Relaxed surfaces of YZrGa (I4/mmm)

Miller indices refer to the conventional cell with roughly a = 4.2 Å, c = 16.0 Å. A slab's termination, or an adsorbate's site, needn't be the most stable one. Unless it was free, the lattice is the bulk crystal's, which may come from another functional.

A (100) slab (10 Ga, 10 Y and 10 Zr atoms, net moment 6.9 μB), relaxed in r2SCAN:
30
Lattice="4.2306 0 0 0 15.9264 0 0 0 23.7612" pbc="T T F"
Zr 2.115 7.963 7.65
Zr 2.115 0 7.691
Y 0 2.796 7.715
Y 0 13.13 7.715
Ga 0 5.909 7.83
Ga 0 10.018 7.83
Ga 2.115 2.036 9.722
Zr 0 7.963 9.739
Ga 2.115 13.89 9.722
Zr 0 0 9.754
Y 2.115 5.126 9.799
Y 2.115 10.8 9.799
Zr 2.115 0 11.881
Y 0 2.802 11.881
Ga 0 5.925 11.881
Zr 2.115 7.963 11.881
Ga 0 10.002 11.881
Y 0 13.124 11.881
Zr 0 0 14.007
Ga 2.115 2.036 14.039
Y 2.115 5.126 13.963
Zr 0 7.963 14.022
Y 2.115 10.8 13.963
Ga 2.115 13.89 14.039
Ga 0 5.909 15.931
Ga 0 10.018 15.931
Y 0 2.796 16.046
Y 0 13.13 16.046
Zr 2.115 0 16.07
Zr 2.115 7.963 16.111

A (100) slab with OH added as an adsorbate (20 Ga, 1 H, 1 O, 20 Y and 20 Zr atoms, net moment 12.6 μB), relaxed in r2SCAN with the first 36 atoms held:
62
Lattice="8.4612 0 0 0 15.9264 0 0 0 23.7612" pbc="T T F"
Zr 2.115 0 6.441
Zr 6.346 0 6.441
Zr 2.115 7.963 6.4
Zr 6.346 7.963 6.4
Y 0 2.796 6.465
Y 4.231 2.796 6.465
Y 0 13.13 6.465
Y 4.231 13.13 6.465
Ga 0 5.909 6.58
Ga 4.231 5.909 6.58
Ga 0 10.018 6.58
Ga 4.231 10.018 6.58
Zr 0 0 8.504
Zr 4.231 0 8.504
Ga 2.115 2.036 8.472
Ga 6.346 2.036 8.472
Y 2.115 5.126 8.549
Y 6.346 5.126 8.549
Zr 0 7.963 8.489
Zr 4.231 7.963 8.489
Y 2.115 10.8 8.549
Y 6.346 10.8 8.549
Ga 2.115 13.89 8.472
Ga 6.346 13.89 8.472
Zr 2.115 0 10.631
Zr 6.346 0 10.631
Y 0 2.802 10.631
Y 4.231 2.802 10.631
Ga 0 5.925 10.631
Ga 4.231 5.925 10.631
Zr 2.115 7.963 10.631
Zr 6.346 7.963 10.631
Ga 0 10.002 10.631
Ga 4.231 10.002 10.631
Y 0 13.124 10.631
Y 4.231 13.124 10.631
Y 2.115 5.126 12.721
Y 6.346 5.126 12.719
Y 2.115 10.791 12.711
Y 6.346 10.809 12.739
Ga 2.115 13.9 12.715
Ga 2.115 2.029 12.797
Ga 6.346 2.025 12.784
Zr 4.232 7.969 12.775
Zr 8.46 7.969 12.775
Ga 6.346 13.878 12.82
Zr 0.007 15.911 12.774
Zr 4.224 15.911 12.774
Ga 0.001 5.903 14.671
Ga 4.23 5.903 14.671
Ga 0.008 10.04 14.674
Ga 4.222 10.04 14.674
Y 4.246 2.797 14.792
Y 8.445 2.797 14.792
Zr 2.115 7.958 14.847
Zr 6.346 7.964 14.845
Y 0.15 13.141 14.845
Y 4.08 13.141 14.845
Zr 6.346 15.888 14.82
Zr 2.115 0.016 14.856
O 2.115 13.918 15.981
H 2.115 13.979 16.946
